Relaxed structures from a DFT study of these cases:
- Mo(CO)6 adsorbed on a full inhibitor layer of butyltrihydroxysilane (bound by Si(nBu)(OH)3 + NH2* → SiC4H11O3* + NH3; 3.4 per nm²) on amorphous Si3N4 with 4.3 NH2 and 4.3 NH per nm²
- the reaction [C4H11O3Si]* + Mo(CO)6 → [C4H11O3Si]Mo(CO)5* + CO at a full inhibitor layer of butyltrihydroxysilane (bound by Si(nBu)(OH)3 + NH2* → SiC4H11O3* + NH3; 3.4 per nm²) on amorphous Si3N4 with 4.3 NH2 and 4.3 NH per nm²
- the reaction Mo(CO)6 → Mo(CO)5* + CO at a full inhibitor layer of butyltrihydroxysilane (bound by Si(nBu)(OH)3 + NH2* → SiC4H11O3* + NH3; 3.4 per nm²) on amorphous Si3N4 with 4.3 NH2 and 4.3 NH per nm²
- the reaction Mo(CO)6 → MoC6O6(NH2)* (in which the surface's Si-N bond parts, with what it took from the surface in brackets) at a full inhibitor layer of butyltrihydroxysilane (bound by Si(nBu)(OH)3 + NH2* → SiC4H11O3* + NH3; 3.4 per nm²) on amorphous Si3N4 with 4.3 NH2 and 4.3 NH per nm²
- Mo(CO)6 adsorbed on a full inhibitor layer of butyltrihydroxysilane (bound by Si(nBu)(OH)3 + NH2* → SiC4H11O3* + NH3; 3.4 per nm²), less one molecule per cell, on amorphous Si3N4 with 4.3 NH2 and 4.3 NH per nm²
- the reaction [C4H11O3Si]* + Mo(CO)6 → [C4H11O3Si]Mo(CO)5* + CO at a full inhibitor layer of butyltrihydroxysilane (bound by Si(nBu)(OH)3 + NH2* → SiC4H11O3* + NH3; 3.4 per nm²), less one molecule per cell, on amorphous Si3N4 with 4.3 NH2 and 4.3 NH per nm²
- the reaction Mo(CO)6 → Mo(CO)5* + CO at a full inhibitor layer of butyltrihydroxysilane (bound by Si(nBu)(OH)3 + NH2* → SiC4H11O3* + NH3; 3.4 per nm²), less one molecule per cell, on amorphous Si3N4 with 4.3 NH2 and 4.3 NH per nm²
- the reaction Mo(CO)6 → MoC6O6(NH2)* (in which the surface's Si-N bond parts, with what it took from the surface in brackets) at a full inhibitor layer of butyltrihydroxysilane (bound by Si(nBu)(OH)3 + NH2* → SiC4H11O3* + NH3; 3.4 per nm²), less one molecule per cell, on amorphous Si3N4 with 4.3 NH2 and 4.3 NH per nm²

They can include metastable forms and reference structures, such as a clean host or a free molecule. Learned potentials proposed many of the starting structures, and made any amorphous part.

A slab (C12H55N43O9Si34), relaxed in r2SCAN+rVV10 with the first 39 atoms held:
153
Lattice="10.7284 0 0 0.5929 10.8538 0 0 0 27.5" pbc="T T F"
H 2.188 4.547 6
H 5.754 2.33 6.18
H 10.494 4.261 6.169
H 3.997 7.335 6.398
H 6.981 8.052 6.417
H 3.483 2.948 6.589
H 6.258 10.457 6.727
H 5.228 4.859 6.786
Si 1.007 4.577 6.898
H 1.956 8.568 7.009
H 10.335 1.802 7.178
N 3.734 6.919 7.282
Si 5.192 1.868 7.478
N 3.711 2.662 7.536
N 8.811 6.255 7.483
H 2.967 10.382 7.474
N 5.474 0.144 7.553
H 8.732 0.884 7.605
H 11.187 8.916 7.608
N 0.959 6.191 7.706
Si 7.428 7.49 7.714
N 8.138 0.096 7.828
Si 4.791 5.75 7.882
Si 2.231 7.385 7.867
N 10.335 8.554 8.019
N 1.193 3.546 8.275
Si 10.277 6.88 8.401
N 3.258 10.443 8.433
Si 10.619 2.415 8.501
N 6.178 6.616 8.522
Si 6.697 0.455 8.707
N 6.376 2.136 8.839
Si 2.889 3.427 8.774
Si 9.291 9.658 8.783
Si 8.696 4.95 8.914
N 7.897 8.588 8.904
N 9.094 3.269 8.985
N 3.942 4.813 9.137
N 2.371 7.853 9.543
Si 2.267 0.796 9.617
N 0.548 1.144 9.556
Si 3.482 9.261 9.631
Si 7.497 3.026 9.849
N 9.797 5.961 9.787
N 7.277 4.743 9.898
N 3.089 2.258 9.993
N 4.977 8.638 10.001
Si 6.634 8.931 10.028
Si 6.414 6.195 10.213
N 7.098 10.539 10.337
N 9.64 10.543 10.303
Si 3.919 5.08 10.824
N 3.419 10.556 10.819
Si 10.522 0.277 10.881
Si 1.971 7.052 11.091
N 6.977 7.61 11.115
N 5.001 6.273 11.227
N 2.296 5.331 11.285
N 7.791 2.463 11.47
Si 10.027 5.75 11.452
Si 8.419 10.36 11.505
Si 3.655 2.446 11.624
N 4.633 3.788 11.612
Si 4.756 7.934 11.614
N 0.97 9.683 11.576
N 0.385 7.053 11.727
N 10.504 4.117 11.831
N 3.052 7.965 12.149
N 4.731 1.27 12.257
N 10.479 1.35 12.26
Si 9.421 2.76 12.291
N 8.97 8.861 12.302
Si 4.38 10.709 12.271
Si 1.426 4.245 12.371
Si 10.637 8.569 12.367
N 2.195 2.69 12.542
H 5.075 4.029 12.495
N 8.729 6.055 12.526
Si 7.913 7.536 12.527
Si 6.447 1.775 12.588
N 5.252 9.279 12.61
Si 2.149 9.356 12.792
N 7.369 0.374 12.899
H 8.437 5.288 13.122
Si 1.262 1.401 13.211
N 2.925 10.819 13.325
H 5.724 9.159 13.495
H 3.373 6.8 13.733
N 0.861 8.782 13.836
H 7.913 10.697 13.765
N 6.207 2.861 13.865
N 9.046 3.19 13.933
O 1.397 4.903 13.88
O 7.081 7.643 13.927
H 6.941 3.465 14.201
H 5.339 2.941 14.378
H 9.884 3.526 14.399
H 8.68 2.425 14.493
O 3.616 6.269 14.514
H 0.981 8.028 14.501
O 0.876 1.764 14.759
H 10.844 9.959 14.87
Si 2.575 5.119 15.013
H 9.239 6.383 15.148
H 2.922 2.936 15.185
O 3.462 3.735 15.16
Si 7.669 7.984 15.436
H 2.924 10.556 15.535
O 10.526 10.655 15.516
O 9.129 7.235 15.58
O 7.95 9.583 15.566
H 8.855 9.938 15.669
Si 0.458 0.742 16.005
H 0.673 7.33 16.242
H 5.401 7.833 16.215
O 2.389 10.71 16.327
H 6.26 6.365 16.565
C 6.35 7.458 16.618
C 1.829 5.544 16.657
H 2.333 7.649 16.734
H 0.948 4.907 16.816
C 1.466 7.007 16.923
H 10.061 2.562 17.152
H 2.558 5.215 17.409
C 10.696 1.729 17.483
H 1.85 2.804 17.631
H 10.602 9.061 17.887
H 10.059 1.109 18.125
C 6.534 7.913 18.07
H 6.574 9.007 18.105
H 8.671 7.658 18.157
C 1.16 2.262 18.289
C 0.96 7.244 18.343
H 10.803 6.618 18.509
H 1.502 9.335 18.496
C 0.617 8.704 18.605
H 1.733 1.417 18.682
H 7.764 6.252 18.669
C 7.789 7.348 18.727
H 5.657 7.618 18.659
H 10.928 4.037 19.031
H 1.716 6.9 19.058
C 0.747 3.178 19.435
H 2.643 4.213 19.629
H 10.941 8.849 19.609
H 10.769 2.644 20.082
C 7.942 7.787 20.176
H 8.004 8.876 20.247
C 1.935 3.664 20.254
H 8.845 7.372 20.629
H 2.472 2.823 20.7
H 7.087 7.464 20.777
H 1.622 4.327 21.063

A slab (C18H55MoN43O15Si34), relaxed in r2SCAN+rVV10 with the first 39 atoms held:
166
Lattice="10.7284 0 0 0.5929 10.8538 0 0 0 30" pbc="T T F"
H 2.188 4.547 6
H 5.754 2.33 6.18
H 10.494 4.261 6.169
H 3.997 7.335 6.398
H 6.981 8.052 6.417
H 3.483 2.948 6.589
H 6.258 10.457 6.727
H 5.228 4.859 6.786
Si 1.007 4.577 6.898
H 1.956 8.568 7.009
H 10.335 1.802 7.178
N 3.734 6.919 7.282
Si 5.192 1.868 7.478
N 3.711 2.662 7.536
N 8.811 6.255 7.483
H 2.967 10.382 7.474
N 5.474 0.144 7.553
H 8.732 0.884 7.606
H 11.187 8.916 7.608
N 0.959 6.191 7.706
Si 7.428 7.49 7.714
N 8.138 0.096 7.828
Si 4.791 5.75 7.882
Si 2.231 7.385 7.867
N 10.335 8.554 8.019
N 1.193 3.546 8.275
Si 10.277 6.88 8.401
N 3.258 10.443 8.433
Si 10.619 2.415 8.501
N 6.178 6.616 8.522
Si 6.697 0.455 8.707
N 6.376 2.136 8.839
Si 2.889 3.427 8.774
Si 9.291 9.658 8.783
Si 8.696 4.95 8.914
N 7.897 8.588 8.904
N 9.094 3.269 8.985
N 3.942 4.813 9.137
N 2.371 7.853 9.543
Si 2.28 0.798 9.619
N 0.56 1.151 9.558
Si 3.484 9.261 9.631
N 9.791 5.97 9.782
Si 7.486 3.03 9.856
N 7.271 4.743 9.887
N 3.113 2.26 9.993
N 4.979 8.632 9.984
Si 6.632 8.936 10.023
Si 6.415 6.197 10.215
N 7.097 10.542 10.339
N 9.639 10.565 10.295
Si 3.917 5.08 10.819
N 3.439 10.56 10.819
Si 10.526 0.281 10.875
Si 1.975 7.053 11.09
N 6.953 7.624 11.131
N 4.999 6.27 11.222
N 2.295 5.33 11.273
Si 10.022 5.75 11.44
N 7.753 2.48 11.496
Si 8.424 10.365 11.5
Si 3.657 2.449 11.63
Si 4.772 7.934 11.607
N 0.976 9.683 11.558
N 4.637 3.801 11.655
N 0.39 7.047 11.728
N 10.498 4.112 11.795
N 3.063 7.972 12.138
N 4.738 1.28 12.271
N 10.47 1.351 12.256
Si 9.415 2.769 12.278
Si 1.412 4.243 12.343
N 8.978 8.859 12.267
Si 4.386 10.712 12.286
Si 10.643 8.57 12.357
N 2.188 2.693 12.523
N 8.68 6.019 12.459
Si 7.93 7.528 12.52
Si 6.447 1.757 12.634
H 4.907 4.146 12.57
N 5.238 9.273 12.622
Si 2.154 9.358 12.778
N 7.368 0.359 12.909
Si 1.254 1.411 13.204
H 8.618 5.389 13.252
N 2.916 10.828 13.316
H 5.919 9.212 13.361
H 3.428 6.746 13.737
O 1.345 4.906 13.845
N 0.869 8.793 13.821
H 7.984 10.685 13.783
N 9.044 3.209 13.9
H 6.775 3.611 14.041
O 7.166 7.66 13.96
N 6.231 2.753 14.093
H 5.25 2.986 14.252
H 9.866 3.569 14.375
O 3.692 6.08 14.396
H 8.661 2.471 14.483
H 0.946 8.03 14.483
O 0.896 1.805 14.751
H 10.957 9.975 14.883
Si 2.52 5.101 14.981
H 2.692 2.898 15.16
O 3.296 3.654 15.179
O 9.458 7.326 15.304
O 8.186 9.62 15.349
Si 7.963 8.008 15.377
H 2.944 10.564 15.437
C 5.494 10.629 15.356
H 9.056 9.995 15.608
O 10.646 10.66 15.55
H 9.561 6.468 15.729
Si 0.554 0.782 16.028
O 5.211 9.824 16.092
O 2.516 10.784 16.278
H 1.081 7.737 16.407
C 8.191 4.013 16.497
H 5.884 7.487 16.485
O 9.108 4.714 16.578
H 0.726 5.325 16.619
C 1.763 5.675 16.575
Mo 6.574 2.845 16.735
H 2.813 7.58 16.662
C 6.933 7.396 16.775
C 5.35 4.467 16.92
H 7.111 6.32 16.858
C 1.84 7.163 16.949
C 7.614 1.146 17.185
H 10.123 2.512 17.273
O 4.686 5.322 17.295
H 2.279 5.107 17.354
C 0.124 1.74 17.538
C 4.999 1.752 17.491
H 1.972 2.894 17.524
O 8.074 0.256 17.742
H 9.321 8.284 17.957
O 4.263 1.175 18.146
C 7.184 8.048 18.139
H 6.979 9.122 18.082
H 10.336 1.073 18.234
C 1.33 2.368 18.242
H 0.768 9.371 18.346
C 1.624 7.384 18.444
H 2.519 9.359 18.518
C 6.919 3.21 18.607
H 1.948 1.568 18.655
H 8.82 6.759 18.666
H 0.685 6.903 18.743
C 8.603 7.834 18.655
C 1.602 8.856 18.832
H 0.376 4.171 18.927
H 6.474 7.638 18.866
H 2.419 6.865 18.991
C 0.939 3.333 19.354
H 2.859 4.343 19.445
O 7.145 3.441 19.713
H 1.492 8.984 19.91
H 0.253 2.826 20.043
C 8.814 8.416 20.044
H 8.649 9.496 20.043
C 2.151 3.849 20.117
H 9.826 8.233 20.406
H 2.683 3.029 20.604
H 8.117 7.973 20.76
H 1.869 4.571 20.885

A slab (C17H55MoN43O14Si34), relaxed in r2SCAN+rVV10 with the first 39 atoms held:
164
Lattice="10.7284 0 0 0.5929 10.8538 0 0 0 30" pbc="T T F"
H 2.188 4.547 6
H 5.754 2.33 6.18
H 10.494 4.261 6.169
H 3.997 7.335 6.398
H 6.981 8.052 6.417
H 3.483 2.948 6.589
H 6.258 10.457 6.727
H 5.228 4.859 6.786
Si 1.007 4.577 6.898
H 1.956 8.568 7.009
H 10.335 1.802 7.178
N 3.734 6.919 7.282
Si 5.192 1.868 7.478
N 3.711 2.662 7.536
N 8.811 6.255 7.483
H 2.967 10.382 7.474
N 5.474 0.144 7.553
H 8.732 0.884 7.606
H 11.187 8.916 7.608
N 0.959 6.191 7.706
Si 7.428 7.49 7.714
N 8.138 0.096 7.828
Si 4.791 5.75 7.882
Si 2.231 7.385 7.867
N 10.335 8.554 8.019
N 1.193 3.546 8.275
Si 10.277 6.88 8.401
N 3.258 10.443 8.433
Si 10.619 2.415 8.501
N 6.178 6.616 8.522
Si 6.697 0.455 8.707
N 6.376 2.136 8.839
Si 2.889 3.427 8.774
Si 9.291 9.658 8.783
Si 8.696 4.95 8.914
N 7.897 8.588 8.904
N 9.094 3.269 8.985
N 3.942 4.813 9.137
N 2.371 7.853 9.543
Si 2.278 0.8 9.619
N 0.558 1.152 9.564
Si 3.485 9.262 9.632
N 9.786 5.97 9.782
Si 7.491 3.028 9.853
N 7.271 4.74 9.887
N 3.114 2.261 9.995
N 4.979 8.635 10.001
Si 6.636 8.93 10.03
Si 6.416 6.194 10.214
N 7.095 10.54 10.34
N 9.638 10.561 10.3
Si 3.916 5.081 10.818
N 3.44 10.563 10.815
Si 10.523 0.281 10.884
Si 1.969 7.049 11.087
N 6.976 7.608 11.113
N 4.998 6.271 11.227
N 2.293 5.325 11.269
Si 10.013 5.75 11.442
N 7.762 2.477 11.491
Si 8.421 10.362 11.506
Si 3.651 2.449 11.636
Si 4.757 7.934 11.614
N 0.971 9.68 11.564
N 4.636 3.799 11.651
N 11.112 7.047 11.716
N 10.485 4.107 11.785
N 3.052 7.962 12.144
N 4.733 1.283 12.291
N 10.471 1.347 12.271
Si 9.419 2.767 12.294
Si 1.4 4.237 12.332
N 8.968 8.859 12.281
Si 4.382 10.707 12.282
Si 10.633 8.564 12.353
N 2.177 2.688 12.519
N 8.69 6.03 12.484
Si 7.914 7.529 12.525
Si 6.457 1.756 12.613
H 4.923 4.147 12.559
N 5.258 9.277 12.612
Si 2.144 9.35 12.786
N 7.377 0.368 12.912
Si 1.26 1.398 13.215
H 8.657 5.433 13.303
N 2.918 10.813 13.309
H 5.688 9.148 13.518
H 3.321 6.798 13.747
O 1.305 4.92 13.82
N 0.856 8.771 13.822
H 7.955 10.672 13.775
N 9.066 3.2 13.931
O 7.099 7.629 13.932
H 6.929 3.557 14.034
N 6.28 2.771 14.061
H 5.328 3.111 14.196
H 9.869 3.632 14.378
H 8.765 2.435 14.53
O 3.54 6.237 14.513
H 0.965 8.008 14.481
O 0.952 1.763 14.779
H 10.942 9.967 14.874
O 3.315 3.709 15.046
Si 2.452 5.115 14.983
H 2.751 2.924 15.078
O 8.12 9.596 15.318
Si 7.724 8.018 15.417
H 3.033 10.479 15.474
O 10.641 10.662 15.532
O 9.127 7.187 15.603
H 9.005 9.913 15.587
O 5.25 10.827 15.616
Si 0.599 0.707 16.031
C 5.173 0.898 16.051
H 9.124 6.399 16.155
H 5.448 7.962 16.2
H 0.791 7.498 16.291
O 2.502 10.618 16.269
Mo 6.444 2.437 16.58
H 0.646 5.035 16.613
C 1.632 5.517 16.596
C 6.403 7.671 16.654
C 7.918 3.781 16.797
H 6.332 6.584 16.77
H 2.466 7.506 16.822
C 5.191 4.018 16.894
O 8.763 4.557 16.942
C 1.503 7.002 16.957
C 7.7 0.947 17.131
H 10.314 2.48 17.368
O 4.639 4.907 17.367
H 2.21 5.022 17.381
H 2.141 2.804 17.467
C 0.287 1.663 17.571
O 8.267 0.171 17.762
H 6.559 9.417 17.923
C 6.573 8.326 18.028
H 8.722 8.218 18.138
H 10.9 9.189 18.07
C 1.571 2.22 18.201
H 10.513 1.011 18.292
C 1.019 7.221 18.387
H 2.223 1.388 18.486
C 6.171 2.322 18.509
H 10.781 6.719 18.521
H 1.848 9.21 18.607
C 7.857 7.913 18.738
H 5.715 8.069 18.659
C 0.891 8.699 18.731
H 7.895 6.817 18.799
H 0.653 3.931 19.121
H 1.716 6.73 19.078
C 1.287 3.089 19.421
H 3.142 4.218 19.406
O 6.002 2.254 19.646
H 0.554 8.847 19.759
H 0.697 2.505 20.137
C 2.553 3.603 20.091
C 7.978 8.513 20.131
H 7.982 9.604 20.084
H 3.19 2.777 20.415
H 8.899 8.196 20.623
H 7.14 8.208 20.762
H 2.323 4.211 20.967

A slab (C12H55N43O9Si34), relaxed in r2SCAN+rVV10 with the first 39 atoms held:
153
Lattice="10.7284 0 0 0.5929 10.8538 0 0 0 27.5" pbc="T T F"
H 2.188 4.547 6
H 5.754 2.33 6.18
H 10.494 4.261 6.169
H 3.997 7.335 6.398
H 6.981 8.052 6.417
H 3.483 2.948 6.589
H 6.258 10.457 6.727
H 5.228 4.859 6.786
Si 1.007 4.577 6.898
H 1.956 8.568 7.009
H 10.335 1.802 7.178
N 3.734 6.919 7.282
Si 5.192 1.868 7.478
N 3.711 2.662 7.536
N 8.811 6.255 7.483
H 2.967 10.382 7.474
N 5.474 0.144 7.553
H 8.732 0.884 7.605
H 11.187 8.916 7.608
N 0.959 6.191 7.706
Si 7.428 7.49 7.714
N 8.138 0.096 7.828
Si 4.791 5.75 7.882
Si 2.231 7.385 7.867
N 10.335 8.554 8.019
N 1.193 3.546 8.275
Si 10.277 6.88 8.401
N 3.258 10.443 8.433
Si 10.619 2.415 8.501
N 6.178 6.616 8.522
Si 6.697 0.455 8.707
N 6.376 2.136 8.839
Si 2.889 3.427 8.774
Si 9.291 9.658 8.783
Si 8.696 4.95 8.914
N 7.897 8.588 8.904
N 9.094 3.269 8.985
N 3.942 4.813 9.137
N 2.371 7.853 9.543
Si 2.262 0.794 9.621
N 0.543 1.143 9.566
Si 3.481 9.262 9.631
Si 7.494 3.029 9.848
N 9.798 5.966 9.779
N 7.273 4.743 9.889
N 3.088 2.257 9.994
N 4.976 8.638 10.006
Si 6.634 8.929 10.027
Si 6.419 6.197 10.216
N 7.099 10.537 10.339
N 9.643 10.531 10.311
Si 3.922 5.08 10.823
N 3.415 10.55 10.819
Si 10.518 0.279 10.9
Si 1.969 7.056 11.094
N 6.978 7.615 11.117
N 5.004 6.272 11.235
N 2.299 5.332 11.28
Si 10.028 5.748 11.436
N 7.776 2.468 11.474
Si 8.421 10.339 11.505
Si 3.657 2.44 11.623
N 4.639 3.784 11.612
Si 4.759 7.935 11.618
N 0.958 9.685 11.61
N 11.112 7.054 11.73
N 10.501 4.102 11.775
N 4.729 1.258 12.25
N 3.05 7.964 12.16
N 10.471 1.359 12.28
Si 9.411 2.778 12.288
Si 1.413 4.228 12.33
N 8.959 8.852 12.332
Si 4.366 10.703 12.281
Si 10.63 8.563 12.395
H 5.069 4.036 12.496
N 8.703 6.024 12.469
Si 7.912 7.511 12.537
Si 6.444 1.768 12.58
N 2.206 2.693 12.551
N 5.251 9.276 12.623
Si 2.142 9.358 12.821
N 7.375 0.371 12.892
Si 1.266 1.402 13.226
H 8.593 5.328 13.198
N 2.913 10.826 13.324
H 5.703 9.149 13.518
H 3.271 6.868 13.742
O 1.295 4.902 13.818
H 7.942 10.702 13.756
N 6.191 2.786 13.911
N 9.044 3.271 13.917
O 7.076 7.583 13.934
N 0.865 8.76 13.867
H 6.762 3.573 14.175
H 5.29 2.831 14.366
H 9.919 3.474 14.396
H 8.575 2.581 14.496
H 0.998 7.977 14.498
O 3.431 6.351 14.562
O 0.874 1.816 14.753
H 5.065 5.741 14.924
Si 2.274 5.289 15.06
O 5.978 5.488 15.164
H 0.634 9.922 15.224
H 8.626 5.066 15.254
Si 7.063 6.687 15.328
H 2.655 3.152 15.477
O 3.144 3.981 15.531
O 8.51 5.97 15.574
H 3.373 1.221 15.88
H 11.039 6.44 15.875
O 0.623 10.431 16.07
Si 0.412 1.143 16.184
H 5.89 1.333 16.315
C 1.188 6.009 16.375
O 9.814 2.012 16.629
H 5.728 8.272 16.571
H 7.426 8.715 16.602
H 2.281 7.85 16.718
C 6.739 7.866 16.708
C 3.165 0.907 16.912
H 3.727 10.664 16.869
H 0.77 5.182 16.965
H 9.129 1.534 17.101
H 6.308 10.671 17.21
C 5.675 0.905 17.298
C 1.808 7.054 17.308
C 1.801 1.44 17.373
H 1.87 2.523 17.544
H 10.718 8.14 17.613
C 4.313 1.362 17.806
H 4.293 2.455 17.87
H 2.612 6.603 17.902
H 6.474 1.212 17.979
C 6.897 7.246 18.102
H 6.245 6.368 18.191
H 7.922 6.875 18.202
C 0.771 7.684 18.232
H 1.542 1.01 18.348
H 4.769 9.099 18.438
H 1.868 9.511 18.575
H 4.146 0.985 18.821
H 11.012 6.895 18.817
H 7.206 9.114 19.124
C 6.593 8.213 19.245
C 1.364 8.735 19.157
C 5.122 8.595 19.34
H 4.503 7.704 19.479
H 2.1 8.298 19.836
H 0.595 9.217 19.764
H 6.905 7.755 20.189
H 4.933 9.265 20.181

A slab (C18H55MoN43O15Si34), relaxed in r2SCAN+rVV10 with the first 39 atoms held:
166
Lattice="10.7284 0 0 0.5929 10.8538 0 0 0 30" pbc="T T F"
H 2.188 4.547 6
H 5.754 2.33 6.18
H 10.494 4.261 6.169
H 3.997 7.335 6.398
H 6.981 8.052 6.417
H 3.483 2.948 6.589
H 6.258 10.457 6.727
H 5.228 4.859 6.786
Si 1.007 4.577 6.898
H 1.956 8.568 7.009
H 10.335 1.802 7.178
N 3.734 6.919 7.282
Si 5.192 1.868 7.478
N 3.711 2.662 7.536
N 8.811 6.255 7.483
H 2.967 10.382 7.474
N 5.474 0.144 7.553
H 8.732 0.884 7.606
H 11.187 8.916 7.608
N 0.959 6.191 7.706
Si 7.428 7.49 7.714
N 8.138 0.096 7.828
Si 4.791 5.75 7.882
Si 2.231 7.385 7.867
N 10.335 8.554 8.019
N 1.193 3.546 8.275
Si 10.277 6.88 8.401
N 3.258 10.443 8.433
Si 10.619 2.415 8.501
N 6.178 6.616 8.522
Si 6.697 0.455 8.707
N 6.376 2.136 8.839
Si 2.889 3.427 8.774
Si 9.291 9.658 8.783
Si 8.696 4.95 8.914
N 7.897 8.588 8.904
N 9.094 3.269 8.985
N 3.942 4.813 9.137
N 2.371 7.853 9.543
Si 2.265 0.796 9.617
N 0.547 1.147 9.563
Si 3.481 9.261 9.633
N 9.772 5.988 9.787
Si 7.487 3.032 9.855
N 7.272 4.747 9.895
N 3.09 2.266 10
N 4.975 8.626 9.986
Si 6.622 8.933 10.01
Si 6.416 6.205 10.218
N 7.101 10.534 10.338
N 9.653 10.533 10.291
Si 3.928 5.078 10.826
N 3.419 10.56 10.809
Si 10.523 0.279 10.895
Si 1.988 7.061 11.096
N 6.955 7.637 11.134
N 5.008 6.271 11.241
N 2.31 5.335 11.28
Si 10.019 5.761 11.442
N 7.736 2.487 11.5
Si 8.442 10.286 11.476
Si 3.634 2.449 11.635
Si 4.786 7.949 11.63
N 0.968 9.689 11.607
N 4.625 3.797 11.688
N 10.491 4.109 11.733
N 0.402 7.044 11.724
N 4.727 1.267 12.231
N 3.07 7.982 12.15
N 10.449 1.366 12.263
Si 9.415 2.8 12.291
Si 1.393 4.248 12.32
N 9.007 8.821 12.279
Si 4.338 10.715 12.287
Si 10.667 8.551 12.396
Si 6.445 1.67 12.544
N 8.703 6.035 12.511
Si 7.928 7.531 12.536
N 2.185 2.713 12.565
H 4.78 4.116 12.642
N 5.19 9.29 12.67
Si 2.149 9.364 12.825
N 7.278 0.223 12.855
H 6.083 9.437 13.116
Si 1.241 1.413 13.229
H 6.546 4.549 13.346
H 8.64 5.374 13.285
N 2.891 10.851 13.303
H 7.821 0.151 13.71
O 1.201 4.97 13.771
N 9.058 3.329 13.882
H 3.154 6.898 13.865
O 7.025 7.715 13.859
N 0.892 8.739 13.864
O 6.402 2.27 14.099
H 9.869 3.748 14.325
N 6.206 4.463 14.3
H 8.659 2.658 14.529
H 1.035 7.942 14.472
O 0.829 1.804 14.756
O 3.175 6.493 14.756
C 6.21 3.301 14.914
H 6.05 5.31 14.861
Si 2.025 5.361 15.124
O 9.284 0.666 15.307
H 2.354 3.196 15.424
Si 6.843 7.709 15.483
H 1.214 9.757 15.529
O 2.821 4.024 15.601
H 4.754 6.74 15.558
H 10.732 6.518 15.707
O 5.687 6.604 15.824
H 8.74 0.172 15.932
Si 0.058 0.961 15.952
O 8.285 7.132 15.967
H 5.259 9.44 16.023
H 6.856 10.159 16.027
O 3.62 1.122 16.093
C 0.787 6.045 16.318
C 6.303 9.259 16.307
O 1.368 10.389 16.255
C 4.451 1.777 16.53
H 11.003 5.198 16.795
H 8.445 6.88 16.88
H 1.926 7.786 16.959
Mo 5.998 2.973 17.147
H 10.202 2.927 17.234
H 10.258 8.307 17.3
C 7.191 1.379 17.364
C 1.255 7.036 17.394
C 10.704 1.983 17.482
C 7.566 4.193 17.528
C 4.754 4.563 17.536
H 1.956 2.87 17.642
H 3.66 9.768 17.606
O 7.823 0.474 17.722
O 8.453 4.881 17.79
C 6.414 8.98 17.826
O 4.101 5.407 17.953
H 6.13 7.939 18.031
C 10.816 7.756 18.066
H 7.462 9.079 18.12
H 10.013 1.461 18.154
C 1.273 2.264 18.247
H 1.845 6.511 18.15
H 1.795 1.321 18.446
H 5.132 0.064 18.478
H 10.13 7.007 18.484
C 4.058 9.557 18.601
H 1.176 9.491 18.74
C 5.544 9.866 18.715
H 3.861 8.504 18.824
C 5.755 2.638 19.114
C 0.528 8.719 19.158
H 3.482 10.155 19.31
H 0.506 3.938 19.353
C 1.008 2.986 19.564
H 10.4 9.211 19.623
H 2.979 3.854 19.807
H 5.863 9.73 19.753
H 1.083 8.2 19.943
H 0.301 2.395 20.156
O 5.653 2.428 20.239
C 2.278 3.231 20.365
H 2.784 2.291 20.594
H 2.067 3.734 21.31
